Relaxed point defects in BeSi2CN2 (Cm)

Each is one defect in a periodic cell, named by the atoms that it adds and removes. Nearby atoms may have rearranged, and its site needn't be the most stable one. Unless it was free, the lattice is the bulk crystal's, which may come from another functional.

V in place of one Be atom (Be19C20N40Si40V, charge +3), loosely relaxed in r2SCAN:
120
Lattice="-3.4134 0 9.6217 -7.6049 -7.3674 0.0265 7.6049 -7.3674 -0.0265" pbc="T T T"
Si -2.456 -10.302 0.042
Si -2.448 -7.369 0.047
Si -2.456 -4.435 0.042
N -0.016 -11.785 1.784
N -2.505 -10.323 1.821
C 2.536 -10.329 1.807
N 5.048 -8.877 1.779
C -5.038 -8.844 1.831
N -0.021 -8.844 1.781
N -7.547 -7.37 1.812
N -2.505 -7.371 1.822
C 2.525 -7.37 1.811
C -5.038 -5.896 1.83
N -0.022 -5.898 1.78
N 5.047 -5.865 1.776
N -2.506 -4.418 1.821
C 2.535 -4.411 1.807
N -0.016 -2.954 1.784
V 5.918 -7.37 2.288
Be -1.652 -11.686 2.417
Si 0.776 -10.299 2.354
Si -6.75 -8.92 2.4
Be -1.694 -8.83 2.393
Si 0.753 -7.37 2.354
Be -1.694 -5.91 2.393
Si -6.75 -5.819 2.401
Si 0.775 -4.442 2.352
Be -1.654 -3.053 2.417
Si -4.142 -10.32 2.477
Si 3.346 -8.856 2.476
Si -4.136 -7.37 2.478
Si 3.348 -5.884 2.474
Si -4.143 -4.421 2.478
N 5.883 -7.367 4.123
N -1.746 -11.779 4.161
N -4.198 -10.323 4.248
C 0.819 -10.314 4.201
C -6.766 -8.849 4.227
N -1.754 -8.841 4.167
N 3.391 -8.837 4.234
N -4.199 -7.37 4.249
C 0.81 -7.369 4.203
C -6.766 -5.893 4.229
N -1.755 -5.897 4.167
N 3.391 -5.902 4.233
N -4.199 -4.417 4.25
C 0.819 -4.423 4.199
N -1.746 -2.958 4.161
Si -0.953 -10.294 4.744
Si -0.967 -7.368 4.736
Si -0.953 -4.444 4.744
Si -0.906 -13.186 4.765
Be -3.401 -11.779 4.844
Be -3.394 -8.842 4.843
Si 1.717 -8.84 4.84
Be -3.395 -5.896 4.842
Si 1.716 -5.896 4.84
Be -3.4 -2.959 4.844
Si -0.906 -1.55 4.765
Si -5.848 -10.332 4.866
Si -5.841 -7.37 4.867
Be 4.116 -7.366 4.853
Si -5.849 -4.407 4.866
C -0.91 -13.268 6.575
N -5.895 -10.319 6.623
C -0.915 -10.315 6.576
N 1.702 -8.836 6.606
N -5.894 -7.368 6.621
C -0.922 -7.367 6.573
N 4.168 -7.367 6.633
N 1.702 -5.9 6.606
N -5.896 -4.417 6.623
C -0.917 -4.419 6.575
C -0.91 -1.468 6.574
N -3.439 -11.789 6.658
N -3.44 -8.843 6.664
N -3.441 -5.893 6.664
N -3.439 -2.947 6.658
Si 0.013 -8.838 7.146
Si 0.013 -5.896 7.146
Si -2.645 -13.249 7.237
Be -5.084 -11.779 7.226
Si 0.037 -11.78 7.157
Si -2.651 -10.311 7.243
Be -5.082 -8.841 7.25
Si -7.558 -7.368 7.187
Si -2.657 -7.367 7.242
Be 2.511 -7.367 7.171
Be -5.083 -5.893 7.25
Si -2.652 -4.424 7.243
Be -5.084 -2.956 7.226
Si 0.038 -2.956 7.157
Si -2.646 -1.485 7.236
N -2.588 -13.267 9.007
C -7.598 -10.315 9.019
N -2.593 -10.32 9.01
C -0.012 -8.841 8.991
C -7.595 -7.369 9.02
N -2.594 -7.368 9.01
C -0.012 -5.893 8.99
C -7.598 -4.42 9.019
N -2.594 -4.415 9.01
N -2.588 -1.468 9.007
N -5.079 -11.781 9.072
N -5.082 -8.841 9.076
N 2.526 -7.367 9.103
N -5.083 -5.894 9.076
N -5.08 -2.954 9.073
Si 1.713 -8.873 9.537
Be 4.227 -7.369 9.487
Si 1.713 -5.862 9.539
Be -3.416 -11.781 9.605
Si -0.926 -10.325 9.574
Si -8.51 -8.841 9.599
Be -3.427 -8.84 9.613
Si -0.934 -7.367 9.576
Si -8.509 -5.897 9.598
Be -3.428 -5.896 9.613
Si -0.927 -4.411 9.575
Be -3.416 -2.955 9.606

V in place of one Be atom (Be19C20N40Si40V, charge -1, atomic moments summing to 2.8 μB), loosely relaxed in r2SCAN:
120
Lattice="-3.4134 0 9.6217 -7.6049 -7.3674 0.0265 7.6049 -7.3674 -0.0265" pbc="T T T"
Si -2.455 -10.318 0.052
Si 5.136 -8.844 0.061
Be -7.592 -7.367 0.066
Si -2.454 -7.367 0.05
Si 5.136 -5.891 0.062
Si -2.456 -4.418 0.052
N -0.018 -11.803 1.771
N -2.51 -10.318 1.826
C 2.535 -10.322 1.809
N 5.083 -8.862 1.827
C -5.054 -8.843 1.836
N -0.02 -8.85 1.767
N -7.594 -7.369 1.831
N -2.507 -7.37 1.824
C 2.535 -7.369 1.81
C -5.054 -5.895 1.837
N -0.019 -5.889 1.767
N 5.083 -5.877 1.828
N -2.51 -4.422 1.825
C 2.535 -4.416 1.808
N -0.019 -2.935 1.77
Si 0.773 -10.327 2.335
Si 0.77 -7.369 2.337
Si 0.774 -4.411 2.335
Be -1.698 -11.792 2.405
Si -6.812 -8.843 2.38
Be -1.693 -8.847 2.391
Si 3.439 -8.848 2.446
Be 5.913 -7.369 2.366
Si -6.812 -5.895 2.38
Be -1.693 -5.892 2.391
Si 3.439 -5.891 2.446
Be -1.698 -2.946 2.404
Si -4.156 -10.32 2.47
Si -4.151 -7.369 2.469
Si -4.155 -4.418 2.469
N 5.873 -7.369 4.132
N -1.745 -11.789 4.175
N -4.202 -10.318 4.248
C 0.816 -10.322 4.165
N 3.403 -8.854 4.209
C -6.773 -8.843 4.223
N -1.755 -8.849 4.165
N -4.199 -7.369 4.247
C 0.793 -7.369 4.173
C -6.773 -5.894 4.223
N -1.755 -5.888 4.165
N 3.404 -5.884 4.208
N -4.202 -4.42 4.246
C 0.816 -4.416 4.166
N -1.745 -2.947 4.174
Si -0.943 -13.262 4.732
Si -0.946 -10.313 4.74
Si -0.964 -7.368 4.726
Si -0.946 -4.422 4.739
Si -0.943 -1.474 4.732
Be -3.395 -11.795 4.83
Si -5.865 -10.323 4.847
Be -3.396 -8.845 4.834
Si 1.737 -8.83 4.808
Be 4.205 -7.367 4.804
Be -3.395 -5.89 4.833
Si 1.738 -5.906 4.807
Si -5.865 -4.413 4.847
Be -3.395 -2.941 4.83
Si -5.859 -7.368 4.851
N 1.603 -9.087 6.509
N 1.606 -5.65 6.508
C -0.872 -13.247 6.569
N -5.888 -10.282 6.614
C -0.93 -10.31 6.579
N -5.887 -7.367 6.617
C -0.942 -7.368 6.554
N 4.36 -7.366 6.574
N -5.888 -4.453 6.614
C -0.928 -4.424 6.58
C -0.871 -1.487 6.568
N -3.432 -11.793 6.668
N -3.444 -8.844 6.666
N -3.443 -5.89 6.665
N -3.431 -2.941 6.668
Si 0.043 -11.771 7.148
Si 0.044 -2.962 7.149
Si -2.595 -13.252 7.236
Be -5.091 -11.73 7.231
Si -2.647 -10.317 7.24
Be -5.088 -8.832 7.238
Si 0.024 -8.82 7.163
Si -7.561 -7.366 7.178
Si -2.652 -7.366 7.235
V 2.38 -7.369 7.168
Be -5.088 -5.901 7.238
Si 0.025 -5.915 7.164
Si -2.646 -4.416 7.24
Be -5.092 -3.004 7.232
Si -2.593 -1.481 7.236
N -2.578 -13.262 9.009
C -7.594 -10.318 9.017
N -2.594 -10.319 9.008
C -0.003 -8.845 9.006
C -7.594 -7.366 9.018
N -2.595 -7.366 9.004
C -0.002 -5.89 9.007
C -7.595 -4.416 9.016
N -2.593 -4.416 9.008
N -2.576 -1.471 9.008
N -5.087 -11.791 9.084
N -5.087 -8.841 9.078
N -5.087 -5.893 9.077
N -5.088 -2.944 9.083
N 2.545 -7.367 9.256
Be -3.426 -11.798 9.615
Si -0.92 -10.316 9.584
Si -8.509 -8.843 9.607
Be -3.425 -8.844 9.611
Si -0.919 -7.368 9.582
Si -8.51 -5.891 9.608
Be -3.424 -5.892 9.612
Si -0.92 -4.419 9.584
Be -3.426 -2.937 9.615

V in place of one Be atom (Be19C20N40Si40V, charge -3, atomic moments summing to 2.9 μB), loosely relaxed in r2SCAN:
120
Lattice="-3.4134 0 9.6217 -7.6049 -7.3674 0.0265 7.6049 -7.3674 -0.0265" pbc="T T T"
Si -2.455 -10.317 0.057
Si 5.145 -8.849 0.055
Be -7.597 -7.369 0.063
Si -2.456 -7.37 0.052
Si 5.146 -5.894 0.054
Si -2.457 -4.424 0.056
N -0.022 -11.801 1.77
N -2.516 -10.312 1.831
C 2.535 -10.322 1.804
N 5.079 -8.863 1.827
C -5.053 -8.841 1.831
N -0.024 -8.848 1.764
N -7.599 -7.368 1.827
N -2.512 -7.368 1.827
C 2.54 -7.368 1.806
C -5.053 -5.895 1.833
N -0.023 -5.888 1.764
N 5.079 -5.871 1.826
N -2.514 -4.423 1.831
C 2.535 -4.412 1.803
N -0.023 -2.933 1.767
Si 0.778 -10.327 2.343
Si 0.777 -7.369 2.347
Si 0.779 -4.409 2.342
Be -1.704 -11.792 2.408
Si -6.807 -8.842 2.387
Be -1.698 -8.845 2.397
Be 5.908 -7.369 2.366
Si -6.808 -5.896 2.387
Be -1.696 -5.893 2.397
Be -1.702 -2.944 2.409
Si -4.166 -10.317 2.48
Si 3.434 -8.849 2.452
Si -4.161 -7.369 2.478
Si 3.434 -5.886 2.45
Si -4.164 -4.418 2.478
N 5.866 -7.368 4.121
N -1.752 -11.79 4.171
C 0.814 -10.321 4.166
N 3.403 -8.859 4.212
C -6.777 -8.844 4.221
N -1.762 -8.849 4.162
C 0.794 -7.371 4.173
C -6.779 -5.896 4.22
N -1.762 -5.888 4.162
N 3.403 -5.88 4.21
C 0.813 -4.42 4.164
N -1.75 -2.947 4.171
N -4.205 -10.317 4.256
N -4.203 -7.37 4.256
N -4.205 -4.423 4.254
Si -0.94 -13.264 4.744
Si -0.938 -10.313 4.748
Si -0.958 -7.367 4.732
Si -0.938 -4.422 4.748
Si -0.938 -1.469 4.743
Be -3.394 -11.791 4.831
Si -5.882 -10.322 4.844
Be -3.397 -8.845 4.836
Si 1.729 -8.833 4.81
Si -5.881 -7.369 4.847
Be 4.202 -7.368 4.801
Be -3.397 -5.89 4.837
Si 1.728 -5.906 4.808
Si -5.882 -4.419 4.845
Be -3.393 -2.946 4.832
N 1.628 -9.122 6.512
N 4.358 -7.367 6.541
N 1.624 -5.612 6.508
C -0.887 -13.243 6.58
N -5.88 -10.269 6.621
C -0.923 -10.302 6.583
N -5.883 -7.368 6.623
C -0.941 -7.366 6.558
N -5.88 -4.468 6.619
C -0.922 -4.425 6.583
C -0.888 -1.488 6.578
N -3.428 -11.779 6.658
N -3.443 -8.841 6.666
N -3.442 -5.891 6.665
N -3.428 -2.953 6.66
Si 0.042 -11.771 7.134
Si 0.044 -8.815 7.15
Si 0.042 -5.916 7.148
Si 0.042 -2.957 7.135
Si -2.625 -13.259 7.231
Be -5.078 -11.734 7.233
Si -2.637 -10.314 7.233
Be -5.086 -8.828 7.235
Si -7.573 -7.366 7.159
Si -2.643 -7.366 7.232
V 2.368 -7.361 7.166
Be -5.086 -5.906 7.234
Si -2.637 -4.418 7.234
Be -5.078 -3.001 7.235
Si -2.624 -1.473 7.231
N -2.578 -13.263 9.009
C -7.588 -10.317 9.013
N -2.589 -10.317 9.006
C 0.007 -8.847 9.003
C -7.588 -7.367 9.012
N -2.589 -7.368 9.006
C 0.008 -5.89 9.001
C -7.589 -4.418 9.013
N -2.587 -4.419 9.007
N -2.577 -1.472 9.009
N -5.081 -11.786 9.092
N -5.084 -8.842 9.082
N -5.084 -5.899 9.081
N -5.083 -2.959 9.09
N 2.545 -7.373 9.266
Be -3.423 -11.798 9.617
Si -0.913 -10.316 9.579
Si -8.508 -8.842 9.601
Be -3.42 -8.843 9.614
Si -0.908 -7.367 9.578
Si -8.509 -5.893 9.602
Be -3.42 -5.894 9.614
Si -0.912 -4.42 9.579
Be -3.424 -2.938 9.617

V in place of one Be atom (Be19C20N40Si40V, charge -2, atomic moments summing to 3.2 μB), loosely relaxed in r2SCAN:
120
Lattice="-3.4134 0 9.6217 -7.6049 -7.3674 0.0265 7.6049 -7.3674 -0.0265" pbc="T T T"
Si -2.455 -7.368 0.05
Si -2.455 -10.317 0.055
Si 5.144 -8.847 0.054
Be -7.597 -7.368 0.062
Si 5.144 -5.892 0.055
Si -2.456 -4.421 0.055
N -0.02 -11.801 1.77
N -2.513 -10.313 1.83
C 2.535 -10.323 1.806
N 5.082 -8.864 1.826
C -5.054 -8.841 1.835
N -0.02 -8.848 1.766
N -7.594 -7.368 1.83
N -2.51 -7.369 1.824
C 2.538 -7.368 1.806
C -5.054 -5.896 1.836
N -0.02 -5.889 1.765
N 5.081 -5.871 1.827
N -2.512 -4.424 1.829
C 2.535 -4.413 1.805
N -0.02 -2.935 1.769
Si 0.775 -10.326 2.339
Si 0.775 -7.369 2.343
Si 0.776 -4.411 2.339
Be -1.7 -11.791 2.406
Si -6.812 -8.844 2.383
Be -1.694 -8.844 2.395
Si 3.437 -8.848 2.447
Be 5.91 -7.368 2.363
Si -6.813 -5.894 2.382
Be -1.693 -5.893 2.395
Si 3.437 -5.888 2.447
Be -1.699 -2.946 2.406
Si -4.16 -10.318 2.475
Si -4.154 -7.369 2.473
Si -4.16 -4.418 2.473
N 5.872 -7.368 4.125
N -1.745 -11.788 4.174
C 0.815 -10.321 4.166
N 3.404 -8.858 4.206
C -6.776 -8.844 4.224
N -1.758 -8.848 4.164
C 0.796 -7.37 4.174
C -6.777 -5.894 4.222
N -1.757 -5.889 4.165
N 3.405 -5.881 4.207
N -4.204 -4.422 4.248
C 0.814 -4.417 4.166
N -1.745 -2.947 4.173
N -4.204 -10.316 4.25
N -4.204 -7.369 4.25
Si -0.946 -13.263 4.739
Si -0.943 -10.311 4.745
Si -0.958 -7.368 4.73
Si -0.943 -4.424 4.744
Si -0.946 -1.472 4.739
Be -3.394 -11.791 4.831
Si -5.87 -10.324 4.848
Be -3.395 -8.845 4.835
Si 1.737 -8.832 4.813
Be 4.206 -7.368 4.797
Be -3.396 -5.89 4.835
Si 1.736 -5.906 4.812
Si -5.87 -4.415 4.847
Be -3.393 -2.944 4.831
Si -5.869 -7.368 4.853
N 1.622 -9.113 6.509
N 4.362 -7.368 6.546
N 1.619 -5.621 6.508
C -0.885 -13.245 6.576
N -5.886 -10.273 6.617
C -0.922 -10.306 6.582
N -5.89 -7.368 6.621
C -0.941 -7.367 6.556
N -5.887 -4.463 6.616
C -0.922 -4.426 6.581
C -0.884 -1.489 6.576
N -3.429 -11.78 6.66
N -3.444 -8.842 6.666
N -3.443 -5.892 6.666
N -3.429 -2.954 6.661
Si 0.042 -11.772 7.146
Si 0.043 -2.961 7.147
Si -2.628 -13.258 7.232
Be -5.082 -11.734 7.235
Si -2.64 -10.314 7.235
Be -5.088 -8.829 7.237
Si 0.043 -8.815 7.156
Si -7.572 -7.367 7.172
Si -2.646 -7.367 7.234
V 2.373 -7.363 7.171
Be -5.089 -5.905 7.235
Si 0.041 -5.917 7.156
Si -2.64 -4.419 7.235
Be -5.083 -3.002 7.236
Si -2.626 -1.476 7.231
N -2.579 -13.263 9.008
C -7.592 -10.316 9.018
N -2.591 -10.316 9.007
C 0.004 -8.847 9.004
C -7.594 -7.367 9.017
N -2.591 -7.367 9.005
C 0.003 -5.889 9.004
C -7.593 -4.418 9.017
N -2.59 -4.418 9.006
N -2.578 -1.472 9.008
N -5.083 -11.785 9.09
N -5.087 -8.84 9.08
N -5.086 -5.897 9.079
N -5.085 -2.956 9.087
N 2.545 -7.37 9.268
Be -3.424 -11.798 9.615
Si -0.917 -10.315 9.581
Si -8.513 -8.843 9.605
Be -3.422 -8.843 9.612
Si -0.911 -7.368 9.579
Si -8.514 -5.892 9.605
Be -3.422 -5.894 9.612
Si -0.916 -4.421 9.581
Be -3.425 -2.938 9.615

V in place of one Be atom (Be19C20N40Si40V, atomic moments summing to 2.4 μB), loosely relaxed in r2SCAN:
120
Lattice="-3.4134 0 9.6217 -7.6049 -7.3674 0.0265 7.6049 -7.3674 -0.0265" pbc="T T T"
Si 5.105 -8.897 -0.003
Si 5.112 -5.836 0.003
Si -2.454 -4.43 0.049
Si -2.447 -10.304 0.052
Si -2.454 -7.366 0.05
N 4.969 -9.06 1.742
N -7.35 -7.377 1.721
N 4.982 -5.675 1.742
N -0.019 -11.79 1.774
N -2.49 -10.286 1.823
C 2.502 -10.337 1.811
C -5.007 -8.858 1.837
N -0.017 -8.837 1.78
N -2.5 -7.366 1.823
C 2.544 -7.367 1.812
C -5.029 -5.875 1.842
N -0.017 -5.894 1.781
N -2.497 -4.448 1.823
C 2.508 -4.397 1.812
N -0.018 -2.937 1.786
V 5.953 -7.379 2.212
Si 0.762 -10.32 2.347
Si 0.779 -7.367 2.346
Be -1.693 -11.747 2.395
Si -6.743 -8.872 2.378
Be -1.692 -8.829 2.389
Si -6.789 -5.875 2.382
Be -1.694 -5.905 2.388
Si 3.402 -5.86 2.448
Si 0.767 -4.417 2.35
Be -1.699 -3.007 2.4
Si -4.13 -10.323 2.47
Si 3.39 -8.877 2.452
Si -4.143 -7.361 2.468
Si -4.144 -4.416 2.469
N -1.753 -11.783 4.171
N -4.199 -10.322 4.25
C 0.813 -10.317 4.2
N 3.38 -8.85 4.228
C -6.775 -8.847 4.224
N -1.752 -8.841 4.168
N -4.198 -7.37 4.248
C 0.814 -7.369 4.197
C -6.77 -5.896 4.228
N -1.751 -5.896 4.169
N 3.387 -5.896 4.226
N -4.201 -4.416 4.249
C 0.816 -4.424 4.202
N -1.748 -2.956 4.175
N 5.834 -7.392 4.277
Si -0.948 -13.263 4.719
Si -0.959 -10.316 4.737
Si -0.96 -7.369 4.732
Si -0.955 -4.426 4.74
Be -3.396 -11.79 4.835
Be -3.397 -8.843 4.83
Si 1.725 -8.844 4.832
Be 4.183 -7.377 4.827
Be -3.398 -5.892 4.831
Si 1.73 -5.897 4.832
Be -3.401 -2.948 4.836
Si -0.944 -1.493 4.762
Si -5.859 -10.321 4.855
Si -5.857 -7.368 4.853
Si -5.863 -4.421 4.854
C -0.904 -13.255 6.57
N -5.894 -10.319 6.619
C -0.917 -10.315 6.571
N 1.698 -8.836 6.604
N -5.896 -7.369 6.619
C -0.921 -7.368 6.566
N 1.701 -5.902 6.604
N -5.897 -4.416 6.62
C -0.915 -4.42 6.574
C -0.9 -1.484 6.593
N -3.436 -11.79 6.657
N -3.439 -8.841 6.662
N 4.154 -7.369 6.667
N -3.439 -5.892 6.663
N -3.436 -2.946 6.66
Si 0.013 -8.84 7.148
Si 0.016 -5.896 7.149
Si -2.636 -13.256 7.239
Be -5.081 -11.782 7.24
Si 0.032 -11.784 7.156
Si -2.65 -10.314 7.24
Be -5.087 -8.839 7.244
Si -7.571 -7.363 7.182
Si -2.652 -7.366 7.242
Be 2.511 -7.368 7.202
Be -5.089 -5.893 7.243
Si -2.649 -4.42 7.243
Be -5.085 -2.954 7.24
Si 0.039 -2.955 7.163
Si -2.639 -1.478 7.244
N -2.577 -13.252 8.998
C -7.59 -10.321 9.025
N -2.597 -10.315 9.005
C -0.02 -8.842 8.977
C -7.595 -7.365 9.021
N -2.592 -7.365 9.009
C -0.015 -5.891 8.978
C -7.596 -4.414 9.021
N -2.595 -4.416 9.008
N -2.573 -1.484 9.002
N -5.079 -11.772 9.052
N -5.082 -8.834 9.072
N -5.083 -5.896 9.072
N -5.081 -2.961 9.057
N 2.512 -7.369 9.185
Be -3.423 -11.79 9.613
Si -0.929 -10.32 9.584
Si -8.504 -8.844 9.611
Be -3.425 -8.839 9.615
Be -10.959 -7.368 9.617
Si -0.921 -7.366 9.581
Si -8.511 -5.889 9.616
Be -3.426 -5.893 9.616
Si -0.926 -4.415 9.585
Be -3.423 -2.943 9.615

V in place of one Be atom (Be19C20N40Si40V, charge +1, atomic moments summing to 1.8 μB), loosely relaxed in r2SCAN:
120
Lattice="-3.4134 0 9.6217 -7.6049 -7.3674 0.0265 7.6049 -7.3674 -0.0265" pbc="T T T"
Si -2.452 -10.302 0.047
Si -2.452 -4.434 0.047
Si -2.449 -7.368 0.051
N 4.997 -9.01 1.75
N -7.415 -7.37 1.749
N 4.998 -5.729 1.75
N -0.018 -11.804 1.784
N -2.497 -10.301 1.823
C 2.514 -10.341 1.808
C -5.017 -8.851 1.836
N -0.015 -8.845 1.781
N -2.495 -7.37 1.824
C 2.544 -7.37 1.812
C -5.017 -5.888 1.835
N -0.015 -5.896 1.781
N -2.497 -4.439 1.823
C 2.514 -4.399 1.808
N -0.018 -2.937 1.784
V 5.925 -7.369 2.175
Si 0.773 -7.37 2.349
Be -1.692 -11.729 2.403
Si 0.768 -10.32 2.352
Si -6.746 -8.88 2.385
Be -1.691 -8.834 2.391
Si -6.745 -5.859 2.386
Be -1.691 -5.905 2.39
Si 0.767 -4.42 2.351
Be -1.692 -3.011 2.403
Si -4.137 -10.319 2.473
Si 3.379 -8.878 2.458
Si -4.132 -7.37 2.474
Si 3.379 -5.861 2.457
Si -4.137 -4.42 2.473
N -1.749 -11.787 4.169
N -4.2 -10.321 4.25
C 0.815 -10.317 4.202
C -6.774 -8.844 4.225
N -1.752 -8.843 4.169
N 3.388 -8.845 4.227
C 0.814 -7.369 4.2
N 5.852 -7.368 4.207
C -6.774 -5.895 4.225
N -1.752 -5.895 4.169
N 3.387 -5.894 4.227
N -4.2 -4.418 4.25
C 0.815 -4.422 4.202
N -1.749 -2.95 4.169
N -4.198 -7.37 4.25
Si -0.957 -10.311 4.74
Si -0.962 -7.368 4.733
Si -0.957 -4.426 4.74
Si -0.939 -13.242 4.754
Be -3.399 -11.787 4.839
Be -3.395 -8.843 4.837
Si 1.726 -8.842 4.834
Be 4.181 -7.368 4.824
Be -3.396 -5.894 4.837
Si 1.726 -5.896 4.834
Be -3.399 -2.951 4.839
Si -0.939 -1.495 4.754
Si -5.859 -10.322 4.858
Si -5.852 -7.369 4.859
Si -5.859 -4.416 4.858
C -0.905 -13.26 6.582
N -5.897 -10.318 6.62
C -0.916 -10.317 6.573
N 1.7 -8.835 6.605
N -5.895 -7.368 6.621
C -0.922 -7.368 6.568
N 1.7 -5.901 6.605
N -5.897 -4.419 6.62
C -0.917 -4.419 6.573
C -0.906 -1.475 6.581
N -3.437 -11.79 6.66
N -3.439 -8.843 6.665
N 4.159 -7.367 6.656
N -3.44 -5.893 6.665
N -3.437 -2.945 6.66
Si 0.013 -8.839 7.147
Si 0.012 -5.896 7.147
Si -2.641 -13.255 7.243
Be -5.084 -11.781 7.237
Si 0.034 -11.783 7.158
Si -2.65 -10.314 7.243
Be -5.086 -8.84 7.246
Si -7.567 -7.367 7.187
Si -2.653 -7.367 7.244
Be 2.512 -7.367 7.185
Be -5.086 -5.894 7.246
Si -2.651 -4.42 7.243
Be -5.085 -2.954 7.237
Si 0.035 -2.952 7.158
Si -2.641 -1.479 7.242
N -2.578 -13.257 9.005
C -7.594 -10.318 9.021
N -2.597 -10.32 9.009
C -0.02 -8.844 8.98
C -7.592 -7.368 9.023
N -2.595 -7.368 9.011
C -0.02 -5.892 8.979
C -7.594 -4.417 9.021
N -2.597 -4.415 9.009
N -2.578 -1.478 9.004
N -5.08 -11.773 9.058
N -5.082 -8.838 9.074
N -5.082 -5.898 9.074
N -5.081 -2.962 9.058
N 2.511 -7.368 9.191
Be -3.422 -11.791 9.612
Si -0.929 -10.324 9.579
Si 1.692 -8.899 9.597
Si -8.506 -8.844 9.607
Be -3.425 -8.842 9.617
Be -10.962 -7.368 9.61
Si -0.927 -7.368 9.578
Si -8.506 -5.893 9.606
Be -3.425 -5.895 9.617
Si 1.691 -5.836 9.598
Si -0.929 -4.413 9.579
Be -3.422 -2.945 9.613
